Relaxed structures from a DFT study of these cases:
- HfCl4 adsorbed on a full inhibitor layer of (dimethylamino)trimethylsilane (bound by SiMe3(NMe2) + H* → SiC3H9* + C2H7N; 2.7 per nm²) on amorphous MoO3 with 4.1 OH per nm² (a model of molybdenum's native oxide)
- the reaction O-H* + HfCl4 → O-HfCl3* + HCl at a full inhibitor layer of (dimethylamino)trimethylsilane (bound by SiMe3(NMe2) + H* → SiC3H9* + C2H7N; 2.7 per nm²) on amorphous MoO3 with 4.1 OH per nm² (a model of molybdenum's native oxide)
- the reaction O-[C3H9Si]* + HfCl4 → O-HfCl3* + [C3H9Si]Cl at a full inhibitor layer of (dimethylamino)trimethylsilane (bound by SiMe3(NMe2) + H* → SiC3H9* + C2H7N; 2.7 per nm²) on amorphous MoO3 with 4.1 OH per nm² (a model of molybdenum's native oxide)
- HfCl4 adsorbed on a full inhibitor layer of (dimethylamino)trimethylsilane (bound by SiMe3(NMe2) + H* → SiC3H9* + C2H7N; 2.7 per nm²), less one molecule per cell, on amorphous MoO3 with 4.1 OH per nm² (a model of molybdenum's native oxide)
- the reaction O-H* + HfCl4 → O-HfCl3* + HCl at a full inhibitor layer of (dimethylamino)trimethylsilane (bound by SiMe3(NMe2) + H* → SiC3H9* + C2H7N; 2.7 per nm²), less one molecule per cell, on amorphous MoO3 with 4.1 OH per nm² (a model of molybdenum's native oxide)
- the reaction O-[C3H9Si]* + HfCl4 → O-HfCl3* + [C3H9Si]Cl at a full inhibitor layer of (dimethylamino)trimethylsilane (bound by SiMe3(NMe2) + H* → SiC3H9* + C2H7N; 2.7 per nm²), less one molecule per cell, on amorphous MoO3 with 4.1 OH per nm² (a model of molybdenum's native oxide)

They can include metastable forms and reference structures, such as a clean host or a free molecule. Learned potentials proposed many of the starting structures, and made any amorphous part.

A slab (C9H30Mo24O75Si3), relaxed in r2SCAN+rVV10 with the first 43 atoms held:
141
Lattice="13 0 0 -6.5 11.2583 0 0 0 27.5" pbc="T T F"
O -2.151 4.494 6
O -0.95 9.185 7.229
O 8.567 1.091 7.396
Mo -2.117 4.834 7.626
O -1.539 6.527 7.747
O 6.435 5.624 7.984
O 9.152 5.327 8.115
O -0.499 4.087 8.322
O 10.257 3.019 8.43
O 5.813 8.746 8.506
O 2.169 2.164 8.592
O 3.189 4.625 8.637
Mo -1.074 8.255 8.609
O 0.763 7.199 8.722
Mo 8.963 1.84 8.828
O 2.924 8.847 8.979
O 7.749 3.328 9.081
Mo 7.602 5.463 9.164
O -2.623 8.65 9.317
O 4.824 2.537 9.488
Mo 2.947 3.269 9.6
O 0.022 9.267 9.84
O 9.829 0.616 9.915
O -0.38 1.605 9.937
O 7.693 7.056 9.885
Mo 1.635 8.255 9.87
Mo -0.291 3.282 9.985
O -5.095 9.765 10.029
O 7.378 1.193 10.089
Mo 6.277 8.704 10.109
O -2.503 11.09 10.23
Mo 6.331 2.698 10.397
O 1.331 3.843 10.587
O 6.424 4.612 10.554
O -1.199 6.78 10.633
O 5.244 7.024 10.683
O 5.21 9.742 10.907
Mo -3.538 9.984 10.949
O 9.081 5.018 10.977
O -1.529 3.874 11.064
O 2.178 7.141 11.236
O 3.85 4.557 11.278
O 2.118 9.838 11.312
O 3.026 2.057 11.471
Mo 9.011 0.257 11.621
O 9.053 2.459 11.71
Mo 4.914 5.753 11.885
O -2.687 8.611 11.993
O 5.965 2.436 12.051
Mo 9.668 4.042 12.283
Mo -1.498 7.243 12.254
O 7.255 8.265 12.322
O -4.089 10.891 12.353
O 10.327 0.221 12.643
O 0.168 7.729 12.781
O 7.529 0.51 12.857
O -2.151 5.777 12.944
O 0.816 1.98 13.029
Mo 2.722 1.681 13.145
O 6.097 5.064 13.075
O 3.925 6.674 13.078
Mo 1.973 7.058 13.205
O 11.108 3.108 13.467
O 4.547 0.762 13.62
O 8.623 4.42 13.628
O 1.485 5.572 13.825
O 3.252 3.076 13.915
Mo 6.274 1.189 13.987
Mo 7.142 8.379 14.053
Mo -0.546 2.266 14.261
O -1.827 8.109 14.503
O 2.19 8.178 14.489
O 5.749 9.355 14.476
O 6.579 2.864 14.619
O 7.001 6.73 14.757
O -4.406 9.051 14.809
O 2.114 0.707 14.922
Mo 6.714 4.78 14.921
H 2.861 9.558 14.902
O 11.93 0.77 14.986
H -2.27 10.742 14.995
O 3.33 10.395 15.185
O 6.555 0.258 15.357
O 0.085 3.273 15.483
H -0.779 4.737 15.679
O 5.294 4.901 15.781
O -1.475 5.41 15.859
O -2.508 10.387 15.872
H 1.008 6.441 16.033
Mo -2.574 8.31 16.031
O 7.975 4.7 16.208
O -3.537 6.864 16.239
Mo 4.857 10.317 16.191
O 10.192 3.091 16.263
Mo -4.428 10.996 16.428
Mo 9.934 4.739 16.59
H 1.264 9.757 16.623
O 6.823 10.554 16.598
O 4.701 8.79 16.868
C 1.143 6.45 17.112
O -1.236 8.105 17.231
H 2.219 6.509 17.307
H 6.641 7.511 17.367
O -3.898 9.276 17.427
H 0.778 5.5 17.507
O 10.865 0.132 17.563
O 2.338 0.858 17.645
H 8.473 1.67 17.551
C 1.179 9.498 17.678
Si 0.307 7.884 17.926
H -0.974 2.8 18.141
H 2.189 9.435 18.093
H 0.65 10.315 18.173
O 10.047 4.888 18.273
H 7.612 6.335 18.256
C 7.128 7.31 18.321
C 8.747 1.746 18.605
Si -4.654 8.625 18.808
Si 10.453 1.062 18.91
H 8.694 2.798 18.893
C -1.166 2.288 19.085
H 6.338 7.246 19.074
H 6.698 10.459 19.144
H 8.009 1.194 19.189
H -0.246 1.777 19.381
H -2.798 7.095 19.382
C 0.097 7.525 19.737
C -5.475 10.031 19.71
H -1.401 3.043 19.838
H -0.526 6.647 19.911
C -3.32 7.913 19.877
H -4.77 10.832 19.939
H 1.09 7.31 20.142
H -2.594 8.673 20.169
H 3.164 10.362 20.206
H -0.317 8.362 20.298
C 3.894 11.16 20.366
H 4.861 10.706 20.583
H 7.129 9.649 20.656
H -3.77 7.509 20.788
H 10.078 0.458 21.254

A slab (C9Cl4H30HfMo24O75Si3), relaxed in r2SCAN+rVV10 with the first 43 atoms held:
146
Lattice="13 0 0 -6.5 11.2583 0 0 0 27.5" pbc="T T F"
O -2.151 4.494 6
O -0.95 9.185 7.229
O 8.567 1.091 7.396
Mo -2.117 4.834 7.626
O -1.539 6.527 7.747
O 6.435 5.624 7.984
O 9.152 5.327 8.115
O -0.499 4.087 8.322
O 10.257 3.019 8.43
O 5.813 8.746 8.506
O 2.169 2.164 8.592
O 3.189 4.625 8.637
Mo -1.074 8.255 8.609
O 0.763 7.199 8.722
Mo 8.963 1.84 8.828
O 2.924 8.847 8.979
O 7.749 3.328 9.081
Mo 7.602 5.463 9.164
O -2.623 8.65 9.317
O 4.824 2.537 9.488
Mo 2.947 3.269 9.6
O 0.022 9.267 9.84
O 9.829 0.616 9.915
O -0.38 1.605 9.937
O 7.693 7.056 9.885
Mo 1.635 8.255 9.87
Mo -0.291 3.282 9.985
O -5.095 9.765 10.029
O 7.378 1.193 10.089
Mo 6.277 8.704 10.109
O -2.503 11.09 10.23
Mo 6.331 2.698 10.397
O 1.331 3.843 10.587
O 6.424 4.612 10.554
O -1.199 6.78 10.633
O 5.244 7.024 10.683
O 5.21 9.742 10.907
Mo -3.538 9.984 10.949
O 9.081 5.018 10.977
O -1.529 3.874 11.064
O 2.178 7.141 11.236
O 3.85 4.557 11.278
O 2.118 9.838 11.312
O 3 2.047 11.45
Mo 9.011 0.254 11.613
O 9.047 2.459 11.693
Mo 4.905 5.758 11.887
O -2.661 8.63 12.034
O 5.963 2.445 12.051
Mo 9.653 4.036 12.282
Mo -1.507 7.231 12.254
O -4.089 10.896 12.343
O 7.279 8.286 12.413
O 10.298 0.225 12.675
O 7.492 0.492 12.783
O 0.136 7.712 12.839
O -2.177 5.777 12.957
Mo 2.713 1.723 13.144
O 0.812 2.062 13.055
O 6.067 5.059 13.082
O 3.937 6.705 13.072
Mo 1.988 7.088 13.208
O 11.024 3.11 13.495
O 4.544 0.773 13.61
O 8.533 4.417 13.572
O 1.549 5.599 13.847
O 3.308 3.12 13.853
Mo 6.28 1.13 13.971
Mo 7.093 8.381 14.141
Mo -0.579 2.314 14.277
O 2.232 8.238 14.46
O 5.715 9.404 14.507
O 6.736 2.784 14.614
O -1.95 8.02 14.741
O 6.867 6.732 14.801
O 2.111 0.758 14.88
Mo 6.816 4.686 14.858
H -2.343 10.745 14.943
O -4.489 9.033 15.007
H 2.888 9.586 14.96
O 11.87 0.838 15.053
O 6.595 0.093 15.249
O 3.337 10.404 15.327
O -0.051 3.346 15.494
H 0.205 6.963 15.678
O 5.415 4.689 15.859
O -2.556 10.458 15.852
O 8.043 4.85 16.104
Mo -2.715 8.419 16.219
H 9.464 2.611 16.313
Mo 4.91 10.363 16.261
H 1.668 6.483 16.535
Mo -4.435 11.135 16.453
C 0.595 6.634 16.642
O -3.664 6.986 16.638
O 6.826 10.644 16.59
H 8.429 1.275 16.849
H 1.273 9.827 16.835
Cl 2.649 4.071 16.924
H 0.148 5.664 16.87
O 4.831 8.807 16.956
C 9.024 2.126 17.188
Cl 5.44 1.893 17.39
O -1.396 8.352 17.442
O 10.946 0.17 17.637
O 2.228 1.09 17.587
O -3.848 9.614 17.648
H 8.338 2.829 17.665
H -0.739 2.944 17.696
H 4.529 7.605 17.836
Mo 8.013 5.958 17.897
Si 0.183 7.892 17.917
C 1.185 9.451 17.854
Hf 4.76 4.063 17.968
O 6.572 4.856 18.225
H 2.189 9.267 18.246
Si 10.317 1.564 18.388
O 7.354 7.449 18.376
H 0.722 10.235 18.459
C -1.279 2.747 18.625
Cl 4.075 6.689 18.726
H -1.686 3.696 18.987
O 9.18 5.461 19.016
H -1.522 10.696 19.349
H 3.829 0.774 19.419
H -0.563 2.382 19.364
Si -3.824 9.804 19.365
H 0.763 0.138 19.472
H 6.721 9.704 19.535
C 0.064 7.209 19.635
H -0.641 6.376 19.687
H -2.698 7.599 19.704
C -2.478 11.021 19.767
H 8.78 0.296 19.855
H 1.047 6.827 19.926
C -5.511 10.405 19.866
C 9.607 0.992 20.001
Cl 4.183 3.65 20.204
C -3.4 8.228 20.247
H -0.236 7.963 20.365
H -4.278 7.626 20.477
H 10.368 0.501 20.611
H 9.229 1.851 20.561
H -2.366 11.058 20.855
H -5.554 10.461 20.958
H -2.921 8.506 21.19

A slab (C9Cl3H29HfMo24O75Si3), relaxed in r2SCAN+rVV10 with the first 43 atoms held:
144
Lattice="13 0 0 -6.5 11.2583 0 0 0 27.5" pbc="T T F"
O -2.151 4.494 6
O -0.95 9.185 7.229
O 8.567 1.091 7.396
Mo -2.117 4.834 7.626
O -1.539 6.527 7.747
O 6.435 5.624 7.984
O 9.152 5.327 8.115
O -0.499 4.087 8.322
O 10.257 3.019 8.43
O 5.813 8.746 8.506
O 2.169 2.164 8.592
O 3.189 4.625 8.637
Mo -1.074 8.255 8.609
O 0.763 7.199 8.722
Mo 8.963 1.84 8.828
O 2.924 8.847 8.979
O 7.749 3.328 9.081
Mo 7.602 5.463 9.164
O -2.623 8.65 9.317
O 4.824 2.537 9.488
Mo 2.947 3.269 9.6
O 0.022 9.267 9.84
O 9.829 0.616 9.915
O -0.38 1.605 9.937
O 7.693 7.056 9.885
Mo 1.635 8.255 9.87
Mo -0.291 3.282 9.985
O -5.095 9.765 10.029
O 7.378 1.193 10.089
Mo 6.277 8.704 10.109
O -2.503 11.09 10.23
Mo 6.331 2.698 10.397
O 1.331 3.843 10.587
O 6.424 4.612 10.554
O -1.199 6.78 10.633
O 5.244 7.024 10.683
O 5.21 9.742 10.907
Mo -3.538 9.984 10.949
O 9.081 5.018 10.977
O -1.529 3.874 11.064
O 2.178 7.141 11.236
O 3.85 4.557 11.278
O 2.118 9.838 11.312
O 3.02 2.061 11.455
Mo 8.989 0.255 11.611
O 9.043 2.47 11.717
Mo 4.905 5.761 11.885
O 5.959 2.448 12.05
O -2.665 8.635 12.035
Mo -1.506 7.24 12.249
Mo 9.682 4.04 12.275
O -4.089 10.898 12.341
O 7.246 8.297 12.411
O 10.28 0.236 12.665
O 7.461 0.471 12.782
O 0.132 7.708 12.846
O 0.783 2.021 12.966
O 6.116 5.092 13.043
O -2.172 5.794 12.965
Mo 2.686 1.719 13.135
O 3.923 6.676 13.089
Mo 1.971 7.02 13.215
O 11.049 3.156 13.51
O 4.527 0.807 13.634
O 8.582 4.45 13.586
O 1.497 5.51 13.777
O 3.211 3.123 13.891
Mo 6.277 1.131 13.989
Mo 7.052 8.386 14.138
Mo -0.571 2.265 14.235
O 2.163 8.096 14.534
O 5.638 9.35 14.513
O 6.848 2.769 14.571
O 2.019 0.754 14.845
Mo 6.893 4.679 14.806
O 6.903 6.732 14.804
O -2.012 8.084 14.751
O 11.813 0.794 14.945
O -4.557 9.096 15.005
H 2.788 9.513 15.003
H -2.401 10.814 14.956
O 6.579 0.094 15.271
O 3.236 10.36 15.276
O 0.053 3.192 15.494
H -0.116 6.408 15.546
O 5.405 4.628 15.686
O -2.632 10.516 15.858
O 8.004 4.861 16.15
Mo -2.791 8.506 16.208
Mo 4.797 10.34 16.244
H 9.075 2.444 16.385
Mo -4.553 11.186 16.447
C -0.184 6.092 16.586
O -3.778 7.067 16.619
H 1.079 9.333 16.575
O 6.734 10.667 16.576
H 0.566 5.321 16.746
H -1.167 5.63 16.729
Cl 4.935 2.061 16.982
O 4.742 8.84 16.981
H 8.076 1.175 17.11
Cl 3.121 5.895 17.118
C 8.721 2.029 17.333
O 2.052 1.192 17.539
O -1.499 8.352 17.451
C 1.223 8.836 17.535
O 10.822 0.211 17.576
H -1.099 3.069 17.605
H 2.244 8.457 17.587
O -3.919 9.698 17.657
H 8.111 2.787 17.83
Hf 4.703 4.289 17.753
Si -0.037 7.501 17.776
Mo 7.947 6.111 17.881
O 6.421 5.04 18.173
H 1.091 9.586 18.32
Si 10.144 1.518 18.405
O 7.325 7.582 18.438
C -1.539 2.809 18.571
H -1.974 3.716 19.002
O 9.064 5.546 19.013
H -0.732 2.474 19.226
H -1.513 10.805 19.158
H 3.844 0.884 19.302
Si -3.813 9.928 19.364
C -0.09 6.903 19.529
H 0.81 0.298 19.551
H 6.741 9.873 19.617
H -0.901 6.19 19.692
H 0.852 6.388 19.739
H -2.705 7.713 19.696
C -2.431 11.137 19.651
H 8.832 0.085 19.935
Cl 3.926 3.804 19.916
C -5.468 10.558 19.93
C 9.591 0.861 20.05
H -0.194 7.719 20.247
C -3.386 8.354 20.252
H -4.266 7.767 20.509
H 10.429 0.44 20.609
H 9.158 1.667 20.648
H -2.229 11.195 20.725
H -5.475 10.604 21.023
H -2.878 8.632 21.18

A slab (C9H30Mo24O75Si3), relaxed in r2SCAN+rVV10 with the first 43 atoms held:
141
Lattice="13 0 0 -6.5 11.2583 0 0 0 27.5" pbc="T T F"
O -2.151 4.494 6
O -0.95 9.185 7.229
O 8.567 1.091 7.396
Mo -2.117 4.834 7.626
O -1.539 6.527 7.747
O 6.435 5.624 7.984
O 9.152 5.327 8.115
O -0.499 4.087 8.322
O 10.257 3.019 8.43
O 5.813 8.746 8.506
O 2.169 2.164 8.592
O 3.189 4.625 8.637
Mo -1.074 8.255 8.609
O 0.763 7.199 8.722
Mo 8.963 1.84 8.828
O 2.924 8.847 8.979
O 7.749 3.328 9.081
Mo 7.602 5.463 9.164
O -2.623 8.65 9.317
O 4.824 2.537 9.488
Mo 2.947 3.269 9.6
O 0.022 9.267 9.84
O 9.829 0.616 9.915
O -0.38 1.605 9.937
O 7.693 7.056 9.885
Mo 1.635 8.255 9.87
Mo -0.291 3.282 9.985
O -5.095 9.765 10.029
O 7.378 1.193 10.089
Mo 6.277 8.704 10.109
O -2.503 11.09 10.23
Mo 6.331 2.698 10.397
O 1.331 3.843 10.587
O 6.424 4.612 10.554
O -1.199 6.78 10.633
O 5.244 7.024 10.683
O 5.21 9.742 10.907
Mo -3.538 9.984 10.949
O 9.081 5.018 10.977
O -1.529 3.874 11.064
O 2.178 7.141 11.236
O 3.85 4.557 11.278
O 2.118 9.838 11.312
O 3.026 2.057 11.472
Mo 9.011 0.257 11.621
O 9.053 2.459 11.71
Mo 4.914 5.753 11.885
O -2.686 8.612 11.993
O 5.965 2.436 12.051
Mo 9.668 4.042 12.284
Mo -1.497 7.243 12.254
O 7.253 8.263 12.322
O -4.089 10.891 12.353
O 10.327 0.221 12.644
O 0.168 7.73 12.781
O 7.528 0.51 12.856
O -2.151 5.778 12.945
O 0.817 1.979 13.032
Mo 2.722 1.68 13.146
O 6.095 5.063 13.076
O 3.925 6.674 13.078
Mo 1.973 7.059 13.205
O 11.108 3.107 13.469
O 4.547 0.76 13.619
O 8.622 4.419 13.628
O 1.485 5.573 13.825
O 3.253 3.075 13.917
Mo 6.274 1.187 13.988
Mo 7.143 8.377 14.054
Mo -0.546 2.265 14.263
O -1.826 8.106 14.506
O 2.191 8.18 14.488
O 5.753 9.355 14.482
O 6.579 2.863 14.62
O 7 6.728 14.758
O -4.402 9.045 14.806
O 2.116 0.705 14.924
Mo 6.713 4.779 14.922
H 2.863 9.557 14.906
O 11.931 0.769 14.989
H -2.269 10.74 14.996
O 3.332 10.393 15.19
O 6.556 0.257 15.357
O 0.084 3.272 15.486
H -0.78 4.734 15.684
O 5.293 4.9 15.782
O -1.476 5.407 15.866
O -2.507 10.386 15.874
H 1.005 6.439 16.032
Mo -2.572 8.309 16.034
O 7.975 4.698 16.209
O -3.536 6.862 16.243
Mo 4.86 10.316 16.196
O 10.19 3.088 16.269
Mo -4.424 10.998 16.432
Mo 9.933 4.736 16.595
H 1.266 9.757 16.63
O 6.827 10.555 16.601
O 4.706 8.79 16.873
C 1.146 6.449 17.11
O -1.234 8.103 17.233
H 2.222 6.512 17.299
H 6.649 7.506 17.366
O -3.897 9.274 17.429
H 0.786 5.497 17.507
O 10.868 0.134 17.567
O 2.343 0.859 17.648
H 8.471 1.659 17.565
C 1.18 9.495 17.684
Si 0.309 7.88 17.928
H 2.189 9.432 18.1
H -0.977 2.8 18.159
H 0.65 10.31 18.181
O 10.044 4.886 18.278
H 7.611 6.331 18.266
C 7.13 7.308 18.324
C 8.748 1.74 18.617
Si -4.652 8.623 18.81
Si 10.455 1.055 18.919
H 8.698 2.794 18.899
C -1.166 2.282 19.101
H 6.334 7.25 19.073
H 6.704 10.46 19.149
H 8.011 1.192 19.207
H -0.245 1.771 19.392
H -2.797 7.089 19.384
C 0.099 7.517 19.738
C -5.47 10.029 19.715
H -1.401 3.032 19.859
H -0.525 6.639 19.911
C -3.317 7.91 19.879
H -4.764 10.829 19.945
H 1.092 7.3 20.142
H -2.59 8.668 20.17
H 3.161 10.353 20.21
H -0.315 8.353 20.302
C 3.896 11.145 20.37
H 4.861 10.686 20.58
H 7.132 9.647 20.66
H -3.767 7.507 20.791
H 10.088 0.441 21.262

A slab (C9Cl4H30HfMo24O75Si3), relaxed in r2SCAN+rVV10 with the first 43 atoms held:
146
Lattice="13 0 0 -6.5 11.2583 0 0 0 27.5" pbc="T T F"
O -2.151 4.494 6
O -0.95 9.185 7.229
O 8.567 1.091 7.396
Mo -2.117 4.834 7.626
O -1.539 6.527 7.747
O 6.435 5.624 7.984
O 9.152 5.327 8.115
O -0.499 4.087 8.322
O 10.257 3.019 8.43
O 5.813 8.746 8.506
O 2.169 2.164 8.592
O 3.189 4.625 8.637
Mo -1.074 8.255 8.609
O 0.763 7.199 8.722
Mo 8.963 1.84 8.828
O 2.924 8.847 8.979
O 7.749 3.328 9.081
Mo 7.602 5.463 9.164
O -2.623 8.65 9.317
O 4.824 2.537 9.488
Mo 2.947 3.269 9.6
O 0.022 9.267 9.84
O 9.829 0.616 9.915
O -0.38 1.605 9.937
O 7.693 7.056 9.885
Mo 1.635 8.255 9.87
Mo -0.291 3.282 9.985
O -5.095 9.765 10.029
O 7.378 1.193 10.089
Mo 6.277 8.704 10.109
O -2.503 11.09 10.23
Mo 6.331 2.698 10.397
O 1.331 3.843 10.587
O 6.424 4.612 10.554
O -1.199 6.78 10.633
O 5.244 7.024 10.683
O 5.21 9.742 10.907
Mo -3.538 9.984 10.949
O 9.081 5.018 10.977
O -1.529 3.874 11.064
O 2.178 7.141 11.236
O 3.85 4.557 11.278
O 2.118 9.838 11.312
O 3.017 2.058 11.471
Mo 9.012 0.257 11.621
O 9.05 2.457 11.702
Mo 4.914 5.752 11.886
O -2.683 8.614 11.985
O 5.968 2.443 12.052
Mo 9.669 4.038 12.279
Mo -1.498 7.242 12.257
O 7.306 8.232 12.302
O -4.085 10.884 12.366
O 10.327 0.223 12.644
O 0.173 7.72 12.78
O 7.532 0.516 12.856
O -2.146 5.772 12.94
Mo 2.724 1.675 13.142
O 0.807 1.909 13.06
O 6.097 5.067 13.075
O 3.916 6.664 13.079
Mo 1.957 7.012 13.203
O 11.117 3.082 13.443
O 4.548 0.778 13.593
O 8.627 4.417 13.624
O 1.465 5.503 13.76
O 3.22 3.077 13.921
Mo 6.275 1.193 13.986
Mo 7.124 8.377 14.023
Mo -0.574 2.217 14.268
O 5.713 9.361 14.324
O -1.825 8.092 14.493
O 2.16 8.075 14.539
O 6.579 2.865 14.624
O 6.976 6.744 14.761
O -4.466 9.108 14.834
Mo 6.713 4.784 14.927
H 2.792 9.45 14.904
H -2.262 10.658 14.857
O 2.155 0.728 14.992
O 11.871 0.729 15.01
O 3.269 10.297 15.165
O 6.549 0.248 15.346
O 0.071 3.224 15.478
H -0.763 4.743 15.64
O -2.486 10.337 15.749
O 5.295 4.9 15.794
O -1.458 5.415 15.807
H 1.104 6.209 16.068
Mo -2.504 8.268 16.065
Mo 4.823 10.228 16.114
O 10.197 3.105 16.158
O 7.975 4.705 16.199
O -3.523 6.85 16.215
Mo -4.431 10.827 16.336
O 6.834 10.456 16.453
Mo 9.953 4.743 16.551
O 4.805 8.649 16.69
H 1.169 9.698 16.701
C 1.127 6.193 17.156
O -1.141 8.018 17.207
H 8.558 1.627 17.267
O -3.746 9.279 17.414
H 0.641 5.278 17.499
H 2.179 6.146 17.459
H 6.793 6.858 17.649
O 4.356 11.185 17.567
H 2.454 8.947 17.655
C 1.397 9.22 17.654
O 2.312 0.474 17.826
Si 0.381 7.696 17.94
H -0.946 2.606 17.955
O 10.104 4.83 18.23
C 8.72 1.648 18.345
H 1.227 9.954 18.441
C 7.046 6.486 18.645
H 8.615 2.682 18.684
H 6.714 5.446 18.709
H 4.05 7.736 18.739
Si 10.396 0.987 18.818
H 7.934 1.057 18.82
H 8.13 6.509 18.76
C -1.187 2.177 18.929
Cl -1.301 10.951 19.024
H -0.301 1.656 19.303
Hf -3.514 10.257 19.276
Cl 6.752 9.546 19.481
H -1.416 2.996 19.614
C 0.1 7.372 19.739
C 4.354 7.486 19.755
H -0.608 6.556 19.897
Si 6.201 7.507 19.927
H 3.999 6.474 19.977
H 1.06 7.073 20.172
H 3.024 10.422 20.236
H -0.261 8.249 20.275
Cl -3.123 8.216 20.388
C 3.712 11.257 20.381
H 3.873 8.172 20.454
H 4.659 10.877 20.762
Cl 2.325 0.443 21.018
H 9.776 0.648 21.146
C 6.694 7.194 21.682
H 7.769 7.272 21.833
H 6.379 6.183 21.96
H 6.195 7.895 22.353

A slab (C6Cl3H21HfMo24O75Si2), relaxed in r2SCAN+rVV10 with the first 43 atoms held:
132
Lattice="13 0 0 -6.5 11.2583 0 0 0 27.5" pbc="T T F"
O -2.151 4.494 6
O -0.95 9.185 7.229
O 8.567 1.091 7.396
Mo -2.117 4.834 7.626
O -1.539 6.527 7.747
O 6.435 5.624 7.984
O 9.152 5.327 8.115
O -0.499 4.087 8.322
O 10.257 3.019 8.43
O 5.813 8.746 8.506
O 2.169 2.164 8.592
O 3.189 4.625 8.637
Mo -1.074 8.255 8.609
O 0.763 7.199 8.722
Mo 8.963 1.84 8.828
O 2.924 8.847 8.979
O 7.749 3.328 9.081
Mo 7.602 5.463 9.164
O -2.623 8.65 9.317
O 4.824 2.537 9.488
Mo 2.947 3.269 9.6
O 0.022 9.267 9.84
O 9.829 0.616 9.915
O -0.38 1.605 9.937
O 7.693 7.056 9.885
Mo 1.635 8.255 9.87
Mo -0.291 3.282 9.985
O -5.095 9.765 10.029
O 7.378 1.193 10.089
Mo 6.277 8.704 10.109
O -2.503 11.09 10.23
Mo 6.331 2.698 10.397
O 1.331 3.843 10.587
O 6.424 4.612 10.554
O -1.199 6.78 10.633
O 5.244 7.024 10.683
O 5.21 9.742 10.907
Mo -3.538 9.984 10.949
O 9.081 5.018 10.977
O -1.529 3.874 11.064
O 2.178 7.141 11.236
O 3.85 4.557 11.278
O 2.118 9.838 11.312
O 3.033 2.056 11.457
Mo 9.014 0.256 11.622
O 9.056 2.456 11.713
Mo 4.914 5.753 11.885
O -2.692 8.607 11.984
O 5.969 2.44 12.052
Mo 9.664 4.042 12.287
Mo -1.501 7.237 12.257
O 7.255 8.257 12.339
O -4.084 10.89 12.363
O 10.328 0.212 12.647
O 0.168 7.719 12.779
O 7.535 0.514 12.858
O -2.142 5.761 12.935
Mo 2.746 1.685 13.13
O 0.838 1.957 13.052
O 6.102 5.07 13.069
O 3.918 6.666 13.08
Mo 1.96 7.021 13.203
O 11.116 3.09 13.466
O 4.554 0.758 13.59
O 8.623 4.416 13.634
O 1.47 5.516 13.772
O 3.271 3.082 13.901
Mo 6.278 1.185 13.988
Mo 7.099 8.377 14.064
Mo -0.552 2.231 14.26
O 5.686 9.332 14.431
O -1.847 8.049 14.47
O 2.166 8.098 14.526
O 6.565 2.86 14.624
O 6.971 6.735 14.769
O 11.913 0.716 14.949
Mo 6.678 4.776 14.932
O -4.481 9.12 14.862
H 2.81 9.464 14.935
H -2.239 10.635 14.865
O 2.17 0.75 14.982
O 3.264 10.314 15.217
O 6.552 0.244 15.35
O 0.057 3.21 15.512
H -0.817 4.69 15.711
O 5.238 4.896 15.753
O -2.475 10.308 15.752
O -1.516 5.362 15.864
Mo -2.545 8.234 16.03
H 1.027 6.278 16.059
O 7.91 4.702 16.232
O -3.566 6.826 16.189
Mo 4.816 10.31 16.171
O 10.101 3.061 16.266
Mo -4.411 10.857 16.327
O 6.852 10.54 16.524
Mo 9.883 4.713 16.608
H 1.253 9.606 16.694
O 4.791 8.796 16.889
C 1.113 6.257 17.143
O -1.201 8.015 17.201
H 2.18 6.269 17.387
O -3.793 9.239 17.402
O 10.867 0.154 17.513
H 0.696 5.315 17.502
H 8.402 1.491 17.642
C 1.267 9.279 17.734
O 2.481 0.455 17.805
Si 0.312 7.709 17.966
H 2.308 9.11 18.024
H -1.112 2.824 18.247
O 10.02 4.848 18.282
H 0.86 10.087 18.343
C 8.719 1.632 18.677
Si 10.439 0.968 18.949
H 8.677 2.7 18.9
C -1.232 2.24 19.161
Hf -3.559 10.072 19.226
H 8.003 1.12 19.323
H -0.279 1.762 19.393
C -0.032 7.325 19.742
Cl -1.474 10.991 19.7
H -0.729 6.491 19.837
H -1.479 2.93 19.97
H 0.911 7.029 20.212
Cl -3.41 7.963 20.221
H 3.121 10.233 20.156
H -0.436 8.174 20.292
H 4.885 10.366 20.291
C 3.952 10.931 20.279
Cl -5.33 10.893 20.51
H 10.341 0.148 21.257
